Relaxed structures from a DFT study of these cases:
- Ti (P63/mmc)
- pseudomorphic Ti on Ir(110)

They can include metastable forms and reference structures, such as a clean host or a free molecule. Learned potentials proposed many of the starting structures, and made any amorphous part.

Whole layers (Ir11Ti, net moment 0.7 μB), relaxed in r2SCAN+rVV10 with the first 3 atoms held:
12
Lattice="2.7111 0 0 0 3.834 0 0 0 35.6" pbc="T T F"
Ir 0 0 2
Ir 1.355 1.917 3.355
Ir 0 0 4.711
Ir 1.355 1.917 6.077
Ir 0 0 7.388
Ir 1.355 1.917 8.765
Ir 0 0 10.112
Ir 1.355 1.917 11.453
Ir 0 0 12.838
Ir 1.355 1.917 14.217
Ir 0 0 15.613
Ti 1.355 1.917 16.806

Whole layers (Ir11Ti), relaxed in PBEsol with the first 3 atoms held:
12
Lattice="2.7085 0 0 0 3.8304 0 0 0 35.5665" pbc="T T F"
Ir 0 0 1.998
Ir 1.354 1.915 3.352
Ir 0 0 4.707
Ir 1.354 1.915 6.067
Ir 0 0 7.383
Ir 1.354 1.915 8.752
Ir 0 0 10.102
Ir 1.354 1.915 11.442
Ir 0 0 12.823
Ir 1.354 1.915 14.199
Ir 0 0 15.633
Ti 1.354 1.915 16.742

Whole layers (Ir11Ti), relaxed in rev-vdW-DF2 with the first 3 atoms held:
12
Lattice="2.7288 0 0 0 3.8591 0 0 0 35.8332" pbc="T T F"
Ir 0 0 2.013
Ir 1.364 1.93 3.377
Ir 0 0 4.742
Ir 1.364 1.93 6.114
Ir 0 0 7.439
Ir 1.364 1.93 8.817
Ir 0 0 10.178
Ir 1.364 1.93 11.529
Ir 0 0 12.92
Ir 1.364 1.93 14.308
Ir 0 0 15.767
Ti 1.364 1.93 16.861

Whole layers (Ir11Ti), relaxed in RPBE with the first 3 atoms held:
12
Lattice="2.7481 0 0 0 3.8864 0 0 0 36.0866" pbc="T T F"
Ir 0 0 2.027
Ir 1.374 1.943 3.401
Ir 0 0 4.775
Ir 1.374 1.943 6.159
Ir 2.748 0 7.49
Ir 1.374 1.943 8.879
Ir 2.748 0 10.251
Ir 1.374 1.943 11.608
Ir 2.748 0 13.011
Ir 1.374 1.943 14.409
Ir 2.747 0 15.889
Ti 1.375 1.943 16.977

Whole layers (Ir11Ti2), relaxed in PBEsol with the first 3 atoms held:
13
Lattice="2.7085 0 0 0 3.8304 0 0 0 35.5665" pbc="T T F"
Ir 0 0 1.998
Ir 1.354 1.915 3.352
Ir 0 0 4.707
Ir 1.355 1.915 6.067
Ir 0 0 7.381
Ir 1.355 1.915 8.758
Ir 0 0 10.099
Ir 1.355 1.915 11.438
Ir 0.001 0 12.831
Ir 1.355 1.915 14.181
Ir 0.001 0 15.589
Ti 1.356 1.915 16.868
Ti 0.002 0 18.323

Whole layers (Ir11Ti2), relaxed in rev-vdW-DF2 with the first 3 atoms held:
13
Lattice="2.7288 0 0 0 3.8591 0 0 0 35.8332" pbc="T T F"
Ir 0 0 2.013
Ir 1.364 1.93 3.377
Ir 0 0 4.742
Ir 1.364 1.93 6.115
Ir 2.728 0 7.436
Ir 1.364 1.93 8.825
Ir 2.728 0 10.175
Ir 1.363 1.93 11.525
Ir 2.727 0 12.931
Ir 1.362 1.93 14.288
Ir 2.726 0 15.725
Ti 1.365 1.93 16.991
Ti 0.002 0 18.45

Whole layers (Ir11Ti2, net moment 0.2 μB), relaxed in RPBE with the first 3 atoms held:
13
Lattice="2.7481 0 0 0 3.8864 0 0 0 36.0866" pbc="T T F"
Ir 0 0 2.027
Ir 1.374 1.943 3.401
Ir 0 0 4.775
Ir 1.374 1.943 6.159
Ir 2.748 0 7.487
Ir 1.374 1.943 8.887
Ir 2.747 0 10.247
Ir 1.373 1.943 11.604
Ir 2.747 0 13.022
Ir 1.373 1.943 14.388
Ir 2.747 0 15.827
Ti 1.374 1.943 17.113
Ti 0 0 18.623

Whole layers (Ir11Ti2, net moment 0.2 μB), relaxed in r2SCAN+rVV10 with the first 3 atoms held:
13
Lattice="2.7111 0 0 0 3.834 0 0 0 35.6" pbc="T T F"
Ir 0 0 2
Ir 1.355 1.917 3.355
Ir 0 0 4.711
Ir 1.356 1.917 6.077
Ir 0 0 7.387
Ir 1.356 1.917 8.769
Ir 0 0 10.11
Ir 1.355 1.917 11.449
Ir 2.711 0 12.848
Ir 1.355 1.917 14.196
Ir 0 0 15.617
Ti 1.355 1.917 16.88
Ti 0 0 18.405

Whole layers (Ir11Ti2, net moment 2.5 μB), relaxed in r2SCAN+rVV10 with the first 3 atoms held:
13
Lattice="2.7111 0 0 0 3.834 0 0 0 35.6" pbc="T T F"
Ir 0 0 2
Ir 1.355 1.917 3.355
Ir 0 0 4.711
Ir 1.355 1.917 6.079
Ir 0 0 7.387
Ir 1.355 1.917 8.769
Ir 0 0 10.117
Ir 1.355 1.917 11.445
Ir 0 0 12.854
Ir 1.355 1.917 14.182
Ir 0 0 15.65
Ti 1.355 1.917 16.775
Ti 1.355 0 18.545

Whole layers (Ir11Ti2, net moment 1.2 μB), relaxed in r2SCAN+rVV10 with the first 3 atoms held:
13
Lattice="2.7111 0 0 0 3.834 0 0 0 35.6" pbc="T T F"
Ir 0 0 2
Ir 1.355 1.917 3.355
Ir 0 0 4.711
Ir 1.355 1.917 6.075
Ir 0 0 7.391
Ir 1.355 1.917 8.774
Ir 0 0 10.104
Ir 1.355 1.917 11.468
Ir 0 0 12.844
Ir 1.355 1.917 14.195
Ir 0 0 15.543
Ti 0 1.917 16.978
Ti 1.355 0 18.293

Whole layers (Ir11Ti2, net moment 2.5 μB), relaxed in r2SCAN+rVV10 with the first 3 atoms held:
13
Lattice="2.7111 0 0 0 3.834 0 0 0 35.6" pbc="T T F"
Ir 0 0 2
Ir 1.355 1.917 3.355
Ir 0 0 4.711
Ir 1.355 1.917 6.073
Ir 0 0 7.393
Ir 1.355 1.917 8.772
Ir 0 0 10.102
Ir 1.355 1.917 11.472
Ir 0 0 12.832
Ir 1.355 1.917 14.205
Ir 0 0 15.537
Ti 0 1.917 16.973
Ti 0 0 18.802

Whole layers (Ir11Ti3), relaxed in PBEsol with the first 3 atoms held:
14
Lattice="2.7085 0 0 0 3.8304 0 0 0 35.5665" pbc="T T F"
Ir 0 0 1.998
Ir 1.354 1.915 3.352
Ir 0 0 4.707
Ir 1.354 1.915 6.067
Ir 0.001 0 7.381
Ir 1.354 1.915 8.757
Ir 2.708 0 10.1
Ir 1.354 1.915 11.44
Ir 0.001 0 12.828
Ir 1.35 1.915 14.182
Ir 0.008 0 15.586
Ti 1.263 1.915 16.845
Ti 2.559 0 18.468
Ti 1.188 1.915 19.752

Whole layers (Ir11Ti3), relaxed in rev-vdW-DF2 with the first 3 atoms held:
14
Lattice="2.7288 0 0 0 3.8591 0 0 0 35.8332" pbc="T T F"
Ir 0 0 2.013
Ir 1.364 1.93 3.377
Ir 0 0 4.742
Ir 1.364 1.93 6.115
Ir 2.728 0 7.437
Ir 1.363 1.93 8.824
Ir 2.727 0 10.176
Ir 1.362 1.93 11.525
Ir 2.727 0 12.925
Ir 1.362 1.93 14.289
Ir 2.727 0 15.722
Ti 1.357 1.93 16.966
Ti 2.715 0 18.599
Ti 1.349 1.93 19.872

Whole layers (Ir11Ti3), relaxed in RPBE with the first 3 atoms held:
14
Lattice="2.7481 0 0 0 3.8864 0 0 0 36.0866" pbc="T T F"
Ir 0 0 2.027
Ir 1.374 1.943 3.401
Ir 0 0 4.775
Ir 1.373 1.943 6.159
Ir 0.001 0 7.488
Ir 1.374 1.943 8.886
Ir 2.747 0 10.247
Ir 1.374 1.943 11.605
Ir 0.002 0 13.018
Ir 1.369 1.943 14.387
Ir 0.012 0 15.828
Ti 1.264 1.943 17.094
Ti 2.582 0 18.754
Ti 1.193 1.943 20.095

Whole layers (Ir11Ti3, net moment 0.5 μB), relaxed in r2SCAN+rVV10 with the first 3 atoms held:
14
Lattice="2.7111 0 0 0 3.834 0 0 0 35.6" pbc="T T F"
Ir 0 0 2
Ir 1.355 1.917 3.355
Ir 0 0 4.711
Ir 1.355 1.917 6.077
Ir 2.71 0 7.388
Ir 1.355 1.917 8.769
Ir 2.71 0 10.111
Ir 1.354 1.917 11.452
Ir 2.71 0 12.845
Ir 1.354 1.917 14.198
Ir 2.71 0 15.615
Ti 1.349 1.917 16.87
Ti 2.7 0 18.497
Ti 1.343 1.917 19.89

Whole layers (Ir11Ti3, net moment 0.4 μB), relaxed in r2SCAN+rVV10 with the first 3 atoms held:
14
Lattice="2.7111 0 0 0 3.834 0 0 0 35.6" pbc="T T F"
Ir 0 0 2
Ir 1.355 1.917 3.355
Ir 0 0 4.711
Ir 1.356 1.917 6.077
Ir 2.711 0 7.388
Ir 1.355 1.917 8.769
Ir 0 0 10.111
Ir 1.355 1.917 11.451
Ir 2.71 0 12.845
Ir 1.357 1.917 14.197
Ir 2.706 0 15.615
Ti 1.401 1.917 16.869
Ti 0.08 0 18.495
Ti 1.445 1.917 19.888

Whole layers (Ir11Ti3, net moment 3.8 μB), relaxed in r2SCAN+rVV10 with the first 3 atoms held:
14
Lattice="2.7111 0 0 0 3.834 0 0 0 35.6" pbc="T T F"
Ir 0 0 2
Ir 1.355 1.917 3.355
Ir 0 0 4.711
Ir 1.355 1.917 6.079
Ir 0 0 7.39
Ir 1.355 1.917 8.766
Ir 0 0 10.117
Ir 1.355 1.917 11.446
Ir 0 0 12.849
Ir 1.355 1.917 14.184
Ir 0 0 15.686
Ti 1.355 1.917 16.757
Ti 1.355 0 18.501
Ti 1.355 1.917 20.277

Whole layers (Ir11Ti3, net moment 0.4 μB), relaxed in r2SCAN+rVV10 with the first 3 atoms held:
14
Lattice="2.7111 0 0 0 3.834 0 0 0 35.6" pbc="T T F"
Ir 0 0 2
Ir 1.355 1.917 3.355
Ir 0 0 4.711
Ir 1.355 1.917 6.077
Ir 0 0 7.389
Ir 1.355 1.917 8.769
Ir 2.711 0 10.111
Ir 1.356 1.917 11.452
Ir 0.001 0 12.845
Ir 1.353 1.917 14.198
Ir 0.004 0 15.616
Ti 1.318 1.917 16.87
Ti 2.646 0 18.497
Ti 1.282 1.917 19.89

Whole layers (Ir11Ti3, net moment 2.1 μB), relaxed in r2SCAN+rVV10 with the first 3 atoms held:
14
Lattice="2.7111 0 0 0 3.834 0 0 0 35.6" pbc="T T F"
Ir 0 0 2
Ir 1.355 1.917 3.355
Ir 0 0 4.711
Ir 1.355 1.917 6.075
Ir 0 0 7.391
Ir 1.355 1.917 8.775
Ir 0 0 10.101
Ir 1.355 1.917 11.469
Ir 0 0 12.845
Ir 1.355 1.917 14.195
Ir 0 0 15.549
Ti 0 1.917 16.998
Ti 1.355 0 18.227
Ti 1.355 1.917 19.949

Whole layers (Ir11Ti3), relaxed in r2SCAN+rVV10 with the first 3 atoms held:
14
Lattice="2.7111 0 0 0 3.834 0 0 0 35.6" pbc="T T F"
Ir 0 0 2
Ir 1.355 1.917 3.355
Ir 0 0 4.711
Ir 1.355 1.917 6.074
Ir 0 0 7.396
Ir 1.355 1.917 8.773
Ir 0 0 10.103
Ir 1.355 1.917 11.476
Ir 0 0 12.829
Ir 1.355 1.917 14.201
Ir 0 0 15.556
Ti 0 1.917 16.995
Ti 0 0 18.625
Ti 1.355 1.917 19.897

Whole layers (Ir11Ti3, net moment 3.9 μB), relaxed in r2SCAN+rVV10 with the first 3 atoms held:
14
Lattice="2.7111 0 0 0 3.834 0 0 0 35.6" pbc="T T F"
Ir 0 0 2
Ir 1.355 1.917 3.355
Ir 0 0 4.711
Ir 1.355 1.917 6.073
Ir 0 0 7.394
Ir 1.355 1.917 8.772
Ir 0 0 10.104
Ir 1.355 1.917 11.471
Ir 0 0 12.831
Ir 1.355 1.917 14.201
Ir 0 0 15.544
Ti 0 1.917 16.977
Ti 0 0 18.699
Ti 0 1.917 20.491

Whole layers (Ir11Ti), relaxed in r2SCAN+rVV10 with the first 3 atoms held:
12
Lattice="2.7111 0 0 0 3.834 0 0 0 35.6" pbc="T T F"
Ir 0 0 2
Ir 1.355 1.917 3.355
Ir 0 0 4.711
Ir 1.355 1.917 6.064
Ir 0 0 7.402
Ir 1.355 1.917 8.753
Ir 0 0 10.103
Ir 1.355 1.917 11.5
Ir 0 0 12.849
Ir 1.355 1.917 14.179
Ti 0 0 15.622
Ir 1.355 1.917 16.837

Whole layers (Ir11Ti), relaxed in PBEsol with the first 3 atoms held:
12
Lattice="2.7085 0 0 0 3.8304 0 0 0 35.5665" pbc="T T F"
Ir 0 0 1.998
Ir 1.354 1.915 3.352
Ir 0 0 4.707
Ir 1.354 1.915 6.055
Ir 0 0 7.392
Ir 1.354 1.915 8.745
Ir 0 0 10.092
Ir 1.354 1.915 11.485
Ir 0 0 12.834
Ir 1.354 1.915 14.159
Ti 0 0 15.603
Ir 1.354 1.915 16.801

Whole layers (Ir11Ti), relaxed in rev-vdW-DF2 with the first 3 atoms held:
12
Lattice="2.7288 0 0 0 3.8591 0 0 0 35.8332" pbc="T T F"
Ir 0 0 2.013
Ir 1.364 1.93 3.377
Ir 0 0 4.742
Ir 1.364 1.93 6.102
Ir 0 0 7.448
Ir 1.364 1.93 8.811
Ir 0 0 10.167
Ir 1.364 1.93 11.573
Ir 0 0 12.933
Ir 1.364 1.93 14.268
Ti 0 0 15.714
Ir 1.364 1.93 16.931

Whole layers (Ir11Ti), relaxed in RPBE with the first 3 atoms held:
12
Lattice="2.7481 0 0 0 3.8864 0 0 0 36.0866" pbc="T T F"
Ir 0 0 2.027
Ir 1.374 1.943 3.401
Ir 0 0 4.775
Ir 1.374 1.943 6.146
Ir 0 0 7.5
Ir 1.374 1.943 8.873
Ir 2.748 0 10.238
Ir 1.374 1.943 11.656
Ir 2.748 0 13.022
Ir 1.373 1.943 14.368
Ti 2.748 0 15.83
Ir 1.373 1.943 17.061
